Relaxed structures: amorphous Y31Si24Zr24Hf21 oxynitride with 16% N

A learned potential made each cell by melting and quenching, and DFT then relaxed it at 0 K.

A cell of the glass, with its volume free (Hf8N10O55Si9Y12Zr9), relaxed in r2SCAN+rVV10:
103
Lattice="10.9849 0 0 0 10.9849 0 0 0 10.9849" pbc="T T T"
O 2.195 1.152 0.099
Hf 6.986 2.668 0.135
O 5.675 4.368 0.231
Y 0.815 2.756 0.342
O 9.95 7.788 0.406
O 8.376 9.694 0.382
O 7.529 6.532 0.627
O 0.287 10.192 1.119
N 7.731 1.152 1.212
O 3.5 9.076 1.254
O 4.47 6.522 1.43
Zr 9.66 0.362 1.491
O 7.782 3.998 1.547
O 0.206 4.561 1.49
Y 2.604 5.238 1.736
Zr 6.352 5.479 2.042
O 6.069 9.911 2.046
Y 8.51 8.164 2.209
O 10.851 1.985 2.373
O 2.74 2.927 2.435
O 1.585 7.199 2.46
Y 1.804 9.633 2.543
Zr 4.806 8.265 2.642
Y 9.439 3.938 2.815
O 6.636 7.411 2.793
Zr 7.007 0.451 3.045
O 8.737 10.253 2.968
O 5.118 1.563 3.061
O 4.758 4.308 3.22
Si 4.127 2.816 3.308
O 2.176 0.491 3.736
Hf 1.251 2.204 3.815
N 9.583 6.292 3.751
O 8.562 1.915 3.879
Hf 0.436 7.188 4.019
N 7.137 5.186 4.098
O 3.762 9.376 4.052
O 4.322 6.869 4.175
O 1.396 4.252 4.283
N 0.381 9.153 4.378
O 6.184 10.742 4.843
Zr 4.06 0.245 4.853
O 3.591 2.389 4.856
Si 8.557 5.573 4.933
Hf 5.41 5.45 5.175
Si 9.229 2.234 5.346
O 9.224 3.943 5.301
O 1.745 6.567 5.385
N 10.948 1.77 5.478
Si 1.972 4.975 5.624
Y 3.447 7.997 5.936
O 3.543 4.688 5.959
Hf 0.466 10.474 5.983
N 2.643 10.594 6.344
O 8.118 1.67 6.446
O 6.097 3.978 6.492
O 8.557 6.162 6.46
O 5.268 6.826 6.623
O 9.439 10.426 6.694
Hf 7.075 10.864 6.703
N 5 0.822 6.921
Zr 4.476 2.877 6.941
O 1.135 4.548 6.93
O 7.277 8.863 6.852
O 0.662 8.755 7.14
Y 9.369 8.204 7.345
Hf 0.712 2.602 7.515
O 4.58 9.207 7.509
Si 3.833 10.686 7.582
Y 8.048 4.127 7.811
O 9.803 2.78 7.889
O 2.479 6.869 7.89
O 0.441 0.69 8.099
N 2.779 2.824 8.157
Zr 6.139 7.82 8.166
Si 1.215 7.783 8.329
Zr 9.249 0.936 8.724
O 10.912 6.884 8.678
O 7.4 10.934 8.738
O 5.206 3.345 8.945
Zr 2.28 4.883 8.953
N 6.614 5.734 8.977
O 3.387 0.062 9.099
N 8.183 7.801 9.296
O 10.015 9.721 9.31
O 7.905 2.48 9.428
O 4.119 5.753 9.446
O 0.567 3.922 9.462
O 1.785 8.651 9.575
Si 5.387 4.812 9.657
O 8.941 5.12 9.791
O 5.46 8.56 9.939
Hf 3.641 1.991 9.989
Si 7.828 6.284 10.019
Y 1.091 10.628 9.988
Si 9.181 8.752 10.304
O 10.245 1.208 10.553
Y 3.538 7.695 10.555
Y 10.756 5.887 10.722
O 1.931 6.091 10.722
O 2.868 3.704 10.794
Y 6.294 10.41 10.826
O 5.363 1.436 10.852

A cell of the glass, with its volume free (Hf8N11O52Si9Y11Zr9), relaxed in r2SCAN+rVV10:
100
Lattice="10.956 0 0 0 10.956 0 0 0 10.956" pbc="T T T"
Y 7.544 0.318 0.248
Y 6.717 7.979 0.363
O 8.565 6.807 0.683
N 4.301 8.337 0.739
N 0.615 0.488 0.979
O 0.789 8.705 1.116
O 9.034 1.693 1.218
O 2.042 5.404 1.169
Zr 3.812 6.389 1.165
Si 6.062 4.633 1.322
Si 1.565 10.108 1.292
N 6.399 1.815 1.501
Si 4.746 2.245 1.452
O 9.14 4.227 1.459
O 5.882 6.248 1.466
O 6.658 9.773 1.476
O 10.727 6.307 1.602
Zr 0.066 2.295 1.673
N 4.534 3.984 1.675
Si 9.199 5.833 1.841
Y 4.724 10.28 2.353
O 6.967 4.296 2.625
O 2.395 9.957 2.696
N 4.022 1.541 2.829
Zr 7.897 2.501 2.757
N 1.335 3.452 3.036
Hf 1.278 5.768 3.007
O 2.955 6.99 3.031
O 8.642 6.267 3.325
O 9.981 2.466 3.59
Hf 3.494 3.417 3.634
O 0.345 7.451 3.849
O 5.949 7.246 4.244
Si 0.156 3.431 4.32
Hf 1.327 9.114 4.272
O 7.202 1.31 4.369
O 10.664 5.034 4.429
Zr 6.881 5.408 4.362
O 5.257 9.996 4.398
O 5.005 4.752 4.543
O 0.21 10.731 4.571
O 2.446 5.078 4.693
O 8.584 8.944 4.703
O 7.966 3.641 4.88
Y 3.868 6.803 5.081
Hf 9.824 6.866 5.167
Zr 6.612 8.784 5.324
O 3.591 2.564 5.445
Y 5.056 0.958 5.524
Si 7.819 2.218 5.615
O 2.518 8.578 5.681
Hf 9.669 10.275 5.711
O 0.637 2.973 5.802
O 8.034 6.166 5.879
O 10.809 8.618 6.067
N 9.071 1.378 6.401
Y 2.506 4.026 6.644
O 5.152 8.052 6.687
O 6.567 10.529 6.708
O 6.637 2.229 6.778
O 10.588 6.284 7.085
O 2.899 6.187 7.2
O 7.753 8.321 7.173
O 4.191 0.259 7.579
Y 1.423 7.99 7.657
Y 10.74 2.284 7.759
O 5.736 5.149 7.927
O 9.437 10.178 7.856
Hf 7.773 0.907 8.041
Y 7.645 6.175 8.034
Hf 5.361 9.512 8.119
O 0.874 4.209 8.222
Si 10.637 5.344 8.428
Si 8.452 9.014 8.447
O 3.281 2.881 8.566
Zr 4.376 6.612 8.579
O 1.24 0.857 8.736
N 9.209 4.499 8.789
N 3.411 8.559 8.862
Zr 3.222 0.936 9.214
O 6.09 7.666 9.204
O 7.299 10.026 9.154
O 8.921 7.71 9.266
N 9.382 1.396 9.389
Y 5.306 3.554 9.355
O 0.409 8.975 9.386
O 6.954 2.034 9.533
O 0.382 6.243 9.634
O 4.846 10.405 9.979
Zr 10.738 10.847 10.039
N 3.912 5.46 10.141
Y 1.931 4.371 10.255
Zr 8.797 3.27 10.411
Si 3.739 9.194 10.397
O 0.076 3.207 10.835
O 4.058 2.003 10.877
O 6.83 4.328 10.865
Hf 10.4 7.788 10.871
O 9.323 9.649 10.945
O 2.609 10.301 10.938

A cell of the glass, with its volume free (Hf8N10O55Si9Y12Zr9), relaxed in r2SCAN+rVV10:
103
Lattice="11.0237 0 0 0 11.0237 0 0 0 11.0237" pbc="T T T"
O 8.05 7.099 0.137
Hf 6.107 0.012 0.353
O 1.955 6.379 0.517
Zr 9.831 8.212 0.624
Y 2.329 10.683 0.798
Y 7.531 2.839 1.092
O 3.162 4.114 1.17
N 4.955 6.464 1.207
O 2.944 8.641 1.213
Zr 1.03 4.747 1.385
Y 6.719 7.781 1.66
O 10.129 3.62 1.768
O 8.465 9.202 1.75
O 6.525 1.106 1.975
O 10.434 6.154 1.962
O 5.557 3.838 2.071
Zr 3.499 6.986 2.363
O 1.097 0.491 2.457
Si 3.984 3.682 2.539
O 10.907 8.538 2.457
O 5.547 9.744 2.762
Hf 10.968 2.26 3.012
O 1.463 3.603 2.989
O 7.431 5.944 2.993
O 3.733 2.174 3.116
O 7.84 3.43 3.178
O 1.612 6.413 3.187
Si 0.131 7.109 3.173
O 9.401 1.045 3.316
Zr 9.19 5.022 3.342
Y 8.991 9.906 3.705
Y 5.261 0.727 3.824
N 3.947 4.802 3.856
Si 1.408 11.008 4.003
Hf 6.214 4.582 4.073
N 4.36 7.734 4.124
O 7.128 8.343 4.243
Si 5.584 8.873 4.154
O 2.9 10.499 4.235
O 10.115 3.42 4.415
O 0.231 10.006 4.543
N 10.263 6.862 4.605
Hf 8.268 2.102 4.748
O 1.081 1.397 4.795
O 7.533 0.207 4.862
N 6.224 2.692 5.081
Y 2.736 3.051 5.061
O 8.244 4.891 5.253
Zr 3.519 6.368 5.456
O 5.384 9.865 5.455
O 1.955 7.751 5.74
O 5.755 5.704 5.757
Y 7.884 6.988 5.879
Zr 0.05 8.475 5.893
O 4.153 1.395 6.018
O 9.101 9.105 5.976
Y 3.292 9.494 6.249
O 1.031 3.515 6.351
Si 5.545 2.093 6.514
O 9.217 2.181 6.499
Y 10.013 4.274 6.554
O 3.318 4.631 6.674
Y 7.28 10.152 6.821
Y 0.308 1.374 7.008
O 1.228 10.247 7.126
O 4.236 7.187 7.194
O 6.557 1.16 7.445
O 9.366 6.259 7.545
O 5.277 3.144 7.75
Zr 5.162 5.258 7.765
N 7.147 7.996 7.956
O 0.037 8.158 7.974
O 2.343 2.069 8.112
O 7.266 4.757 8.1
O 0.756 5.636 8.056
O 4.342 10.18 8.082
Zr 1.976 4.032 8.249
O 9.919 0.223 8.444
O 10.831 3.045 8.476
Si 10.661 6.669 8.475
Hf 7.124 2.833 8.947
Hf 3.566 0.722 8.986
Hf 0.382 9.834 9.092
Zr 7.83 6.535 9.191
Y 5.022 8.32 9.169
O 3.601 4.708 9.286
O 5.706 6.196 9.558
O 2.931 8.019 9.6
O 1.83 0.054 9.718
O 10.063 6.726 9.943
Si 9.179 0.399 9.951
Si 10.392 3.016 10.045
O 8.858 3.565 10.107
N 7.607 0.948 10.169
O 9.561 9.887 10.366
N 6.109 3.432 10.475
O 0.689 3.791 10.637
O 10.265 1.473 10.674
N 4.228 0.569 10.862
N 0.734 8.837 10.857
O 6.04 9.132 10.949
Hf 4.764 4.858 10.983
Si 2.113 7.887 10.954

A cell of the glass, with its volume free (Hf7N10O53Si9Y12Zr9), relaxed in r2SCAN+rVV10:
100
Lattice="10.8869 0 0 0 10.8869 0 0 0 10.8869" pbc="T T T"
O 0.062 7.862 0.25
O 0.595 10.455 0.398
O 9.473 4.7 0.639
O 4.281 8.333 0.672
O 4.321 5.187 0.831
O 3.356 1.666 0.887
O 0.613 2.738 0.875
N 8.785 9.402 0.858
O 6.716 3.487 0.969
Si 10.483 9.274 0.987
O 7.61 0.918 1.193
Y 9.321 6.69 1.3
Hf 5.716 1.621 1.368
Y 6.273 8.564 1.466
Y 9.207 2.677 1.711
Hf 1.401 1.024 1.8
O 5.298 10.627 2.064
Y 1.498 4.431 2.255
Y 3.487 7.096 2.265
O 10.421 0.923 2.449
Zr 5.605 4.648 2.395
O 1.367 6.571 2.605
O 5.852 6.734 2.594
O 10.611 9.041 2.599
O 2.621 10.609 2.677
Y 8.766 10.454 3.049
O 2.049 2.425 3.135
O 5.265 2.636 3.063
O 10.344 4.044 3.059
Si 4.106 10.327 3.182
O 7.422 4.859 3.39
O 3.83 5.16 3.425
O 9.151 6.707 3.489
O 8.151 1.788 3.608
O 4.194 8.754 3.616
O 7.194 8.855 3.675
Zr 7.141 6.885 4.237
Y 0.194 7.592 4.22
O 4.669 0.223 4.511
Hf 9.189 4.662 4.519
Si 2.029 2.579 4.74
O 1.63 4.256 4.759
Hf 5.346 2.182 5.109
O 1.124 9.503 5.097
Si 8.628 1.632 5.152
N 9.519 0.175 5.38
O 5.703 4.185 5.439
N 3.493 2.885 5.534
Hf 3.833 4.969 5.504
O 5.528 6.951 5.548
N 1.26 1.431 5.643
Si 0.362 0.023 5.698
O 9.413 2.984 5.693
N 10.519 5.681 5.68
O 2.179 6.555 5.735
Y 5.17 9.121 5.676
O 7.982 5.871 5.89
O 9.606 8.166 5.992
N 7.234 1.716 6.112
Si 1.162 5.241 6.061
O 6.871 10.019 6.878
Zr 1.725 8.623 6.987
O 4.952 1.115 7.108
O 3.663 9.012 7.16
Zr 9.027 9.536 7.2
Si 6.508 0.711 7.258
O 1.567 4.364 7.343
Y 6.271 5.483 7.317
N 0.335 10.236 7.293
Zr 9.481 6.342 7.42
Y 2.515 2.313 7.54
O 4.141 5.051 7.52
O 0.548 7.165 7.731
Y 9.005 2.422 7.961
O 8.237 4.59 8.211
N 8.38 7.899 8.361
O 7.354 0.993 8.616
O 5.753 7.286 8.701
N 0.41 2.09 8.755
O 1.765 8.939 9.12
Zr 0.69 0.053 9.184
O 10.414 5.525 9.19
O 9.511 10.584 9.187
O 2.85 0.528 9.306
O 5.897 4.562 9.417
O 3.103 6.781 9.401
Y 4.083 8.745 9.416
O 3.447 3.01 9.495
Si 7.137 7.686 9.498
Hf 3.97 4.984 9.7
Zr 1.101 6.869 9.665
Zr 0.149 3.717 10.044
O 8.952 2.773 10.137
O 6.564 9.216 10.099
Si 3.736 1.559 10.202
O 5.315 1.161 10.317
Hf 7.702 4.557 10.271
Zr 7.907 10.753 10.364
O 1.656 5.044 10.686
N 7.499 6.65 10.824

A cell of the glass, with its volume free (Hf8N10O55Si9Y12Zr9), relaxed in r2SCAN+rVV10:
103
Lattice="11.1207 0 0 0 11.1207 0 0 0 11.1207" pbc="T T T"
N 3.968 3.589 0.186
O 10.955 7.204 0.2
O 8.702 3.673 0.381
Si 7.668 4.948 0.599
Hf 0.705 9.062 0.597
O 8.479 6.28 0.907
N 1.566 11.033 0.929
O 4.239 9.656 1.053
Hf 1.325 6.151 1.277
O 3.245 5.878 1.534
O 5.443 6.865 1.727
O 10.206 9.555 1.712
Si 3.625 3.077 1.751
Y 10.526 0.649 1.92
O 1.939 3.053 1.988
O 6.907 4.386 1.99
N 1.402 8.07 2.204
O 8.326 0.435 2.324
N 4.347 1.598 2.254
Y 6.701 1.825 2.259
Y 9.518 7.428 2.365
Zr 3.158 11.061 2.375
O 0.233 5.033 2.465
Y 5.673 8.869 2.5
Si 0.81 3.631 3.073
O 4.132 3.99 3.067
O 10.706 2.57 3.236
Hf 4.44 6.012 3.279
O 7.763 8.649 3.314
Si 7.433 4.681 3.533
O 4.247 10.014 3.69
O 8.527 5.852 3.811
O 2.045 0.761 3.869
O 7.864 3.148 3.859
Si 1.342 7.794 3.859
Hf 8.287 10.449 4.044
N 2.574 6.623 4.191
O 10.971 7.165 4.24
O 6.685 0.534 4.251
O 6.13 5.228 4.335
O 5.167 7.675 4.328
O 10.018 0.269 4.392
Y 3.434 2.399 4.625
N 1.588 3.859 4.573
O 1.573 9.089 4.806
Zr 9.411 2.355 5.02
Si 2.18 5.348 5.196
Y 7.09 7.11 5.266
Y 0.848 0.01 5.576
Y 3.747 9.009 5.593
O 9.051 8.086 5.786
N 9.933 4.088 6.004
O 3.558 4.894 5.996
Zr 10.187 6.343 6.018
O 4.803 1.789 6.122
O 7.82 10.256 6.103
Hf 6.434 0.672 6.328
O 1.048 5.634 6.336
O 7.9 2.17 6.418
O 2.167 1.806 6.489
O 10.703 1.672 6.633
Zr 0.764 3.38 6.645
O 8.219 5.874 6.76
O 4.981 10.405 6.788
O 2.384 10.35 6.932
O 5.869 7.004 7.144
O 3.029 7.625 7.308
O 10.736 10.153 7.391
Hf 8.287 3.934 7.51
Zr 8.988 9.186 7.492
Hf 3.639 0.717 7.622
Zr 4.161 6.075 7.577
O 10.758 7.347 7.823
O 6.371 4.378 7.96
Y 1.404 8.868 8.252
O 6.04 1.052 8.434
O 0.765 4.036 8.496
O 3.633 2.507 8.675
Y 10.374 0.833 8.794
Zr 7.07 6.419 8.827
O 8.169 8.021 8.874
O 8.345 10.899 8.864
O 8.907 2.594 9.022
O 8.787 5.202 9.093
O 3.631 5.127 9.254
Y 10.735 5.867 9.543
N 3.189 10.836 9.506
Si 6.927 0.25 9.621
Y 5.545 3.045 9.563
O 5.062 7.324 9.699
O 1.275 1.649 9.845
O 0.509 10.294 9.841
Zr 2.311 3.485 9.875
O 6.077 10.096 10.109
Hf 4.241 9.234 10.273
Si 1.793 0.177 10.373
O 2.3 8.273 10.368
Si 8.618 2.3 10.632
N 6.448 5.103 10.574
N 7.086 1.554 10.803
O 1.251 5.002 10.787
O 9.865 1.346 11.045
Zr 4.586 5.808 11.072

A cell of the glass, with its volume free (Hf8N10O52Si9Y10Zr9), relaxed in r2SCAN+rVV10:
98
Lattice="10.7685 0 0 0 10.7685 0 0 0 10.7685" pbc="T T T"
O 2.69 1.434 0.075
O 7.026 9.027 0.246
Zr 5.018 8.587 0.612
N 2.423 4.013 0.741
O 10.407 4.691 0.653
O 9.721 8.252 0.742
O 0.589 10.341 0.817
Si 3.096 2.535 1.269
Si 5.797 3.83 1.323
O 4.39 10.406 1.311
O 0.319 2.415 1.402
N 4.816 2.429 1.351
O 3.387 7.168 1.402
Y 1.321 8.275 1.363
O 7.351 3.323 1.581
O 8.767 10.49 1.622
O 8.242 6.526 1.672
Hf 7.871 8.534 1.948
Zr 0.92 4.29 2.206
N 5.779 7.982 2.43
Zr 0.737 0.797 2.503
O 5.569 4.902 2.558
N 2.684 1.784 2.791
Y 8.093 1.342 2.916
O 0.6 6.336 2.918
Hf 4.539 0.625 3.051
Zr 4.333 6.448 3.104
O 1.64 9.679 3.12
O 2.896 4.812 3.22
O 6.395 10.678 3.194
Y 7.795 5.171 3.305
O 9.402 3.728 3.442
N 10.109 1.192 3.899
O 8.243 8.626 4.054
O 4.985 2.301 4.218
O 1.01 3.362 4.181
Hf 3.05 3.241 4.432
Si 10.251 2.771 4.468
Si 0.951 6.721 4.465
O 4.036 10.037 4.483
Y 6.047 8.964 4.65
O 5.763 6.699 4.657
N 2.563 7.289 4.725
O 0.02 8.075 4.833
Hf 2.203 9.358 4.941
O 6.745 4.088 4.981
O 8.878 6.24 5.038
O 7.404 1.478 5.1
Si 9.169 7.826 5.127
Si 6.258 2.562 5.266
O 0.75 5.72 5.767
O 1.091 0.021 5.88
N 3.807 4.531 5.902
O 9.955 3.06 6.026
O 2.899 1.967 6.162
Zr 5.698 5.438 6.226
O 8.86 8.384 6.608
O 5.594 2.531 6.728
Zr 2.619 6.121 6.65
Si 2.148 0.708 6.926
O 4.501 7.184 6.902
O 6.443 9.407 6.87
Y 9.51 5 7.12
O 3.148 10.153 7.165
O 7.322 5.412 7.405
Y 9.895 1.431 7.55
Hf 3.808 3.246 7.662
Si 7.744 8.823 7.718
Y 6.436 0.805 7.951
O 7.991 2.201 8.097
O 4.939 4.89 8.25
N 2.193 7.406 8.194
N 1.437 1.323 8.296
Zr 4.002 8.602 8.312
O 2.337 4.394 8.499
O 8.315 10.163 8.487
O 10.218 6.573 8.617
O 10.102 3.54 8.671
O 7.405 7.654 8.755
O 4.522 1.838 8.856
Si 0.697 7.601 9
Hf 6.445 5.891 9.211
N 0.144 9.193 9.197
O 5.123 10.006 9.37
O 4.868 7.224 9.756
Zr 1.551 10.57 9.8
O 9.978 1.114 9.916
Y 0.984 3.027 9.905
O 8.085 5.094 9.986
Y 8.417 2.845 10.132
Y 3.193 5.721 10.203
O 2.879 9.119 10.23
O 6.86 1.253 10.305
Hf 9.28 10.047 10.417
O 1.036 6.816 10.491
Hf 4.954 0.933 10.556
O 5.487 4.736 10.765
Zr 9.533 6.275 10.757
